Relaxed crystal structures

K2LiRhF6 (Fm-3m), relaxed in r2SCAN:
{"group": "Fm-3m", "cell": {"a": 8.02}, "sites": [["K", "8c", 0.25, 0.25, 0.25], ["Li", "4a", 0, 0, 0], ["Rh", "4b", 0.5, 0.5, 0.5], ["F", "24e", 0.2527, 0, 0]]}

NaLiBa2F6 (Fm-3m), relaxed in r2SCAN:
{"group": "Fm-3m", "cell": {"a": 8.157}, "sites": [["Ba", "8c", 0.25, 0.25, 0.25], ["Li", "4a", 0, 0, 0], ["Na", "4b", 0.5, 0.5, 0.5], ["F", "24e", 0.2397, 0, 0]]}

NaLiBa2F6 (P21/c), relaxed in r2SCAN:
{"group": "P2_1/n", "cell": {"a": 5.859, "b": 5.801, "c": 8.224, "beta": 89.76}, "sites": [["Li", "2a", 0, 0, 0], ["Na", "2d", 0, 0, 0.5], ["Ba", "4e", 0.5035, 0.9755, 0.2508], ["F", "4e", 0.0546, 0.0048, 0.2393], ["F", "4e", 0.737, 0.2156, 0.0292], ["F", "4e", 0.2144, 0.2657, 0.9708]]}

NaLiSr2F6 (P21/c), relaxed in r2SCAN:
{"group": "P2_1/n", "cell": {"a": 5.501, "b": 6.109, "c": 7.842, "beta": 90.18}, "sites": [["Li", "2a", 0, 0, 0], ["Na", "2d", 0, 0, 0.5], ["Sr", "4e", 0.5215, 0.9131, 0.2489], ["F", "4e", 0.1025, 0.0333, 0.2352], ["F", "4e", 0.6935, 0.1807, 0.0505], ["F", "4e", 0.1739, 0.3026, 0.9437]]}

NaLiCa2F6 (Cmc21), relaxed in r2SCAN:
{"group": "Cmc2_1", "cell": {"a": 8.89, "b": 11.048, "c": 5.402}, "sites": [["Ca", "8b", 0.1925, 0.1118, 0.25], ["Na", "4a", 0, 0.399, 0.1965], ["Li", "4a", 0, 0.1936, 0.79], ["F", "8b", 0.3295, 0.0207, -0.0345], ["F", "8b", 0.1579, 0.2618, 0.9624], ["F", "4a", 0, 0.0414, 0.9649], ["F", "4a", 0, 0.2095, 0.4491]]}

NaLiCa2F6 (R3), relaxed in r2SCAN:
{"group": "R3", "cell": {"a": 5.587, "c": 14.749}, "sites": [["Li", "3a", 0, 0, 0], ["Na", "3a", 0, 0, 0.5037], ["Ca", "3a", 0, 0, 0.2928], ["Ca", "3a", 0, 0, 0.7899], ["F", "9b", 0.0403, 0.3428, 0.0618], ["F", "9b", 0.6227, 0.949, 0.5667]]}

NaLiBa2F6 (I4/m), relaxed in r2SCAN:
{"group": "I4/m", "cell": {"a": 5.776, "c": 8.294}, "sites": [["Na", "2a", 0, 0, 0], ["Li", "2b", 0, 0, 0.5], ["Ba", "4d", 0, 0.5, 0.25], ["F", "4e", 0, 0, 0.2599], ["F", "8h", 0.2196, 0.3019, 0]]}

NaLiBa2F6 (Cmc21), relaxed in r2SCAN:
{"group": "Cmc2_1", "cell": {"a": 9.837, "b": 12.02, "c": 5.9}, "sites": [["Ba", "8b", 0.1931, 0.1123, 0.25], ["Na", "4a", 0, 0.4172, 0.161], ["Li", "4a", 0, 0.2014, 0.8061], ["F", "8b", 0.3465, 0.0301, 0.94], ["F", "8b", 0.1384, 0.271, 0.9706], ["F", "4a", 0, 0.0515, 0.924], ["F", "4a", 0, 0.2027, 0.4974]]}

NaLiBa2F6 (R-3), relaxed in r2SCAN:
{"group": "R-3", "cell": {"a": 5.862, "c": 13.962}, "sites": [["Na", "3a", 0, 0, 0], ["Li", "3b", 0, 0, 0.5], ["Ba", "6c", 0, 0, 0.251], ["F", "18f", 0.2215, 0.3488, 0.086]]}
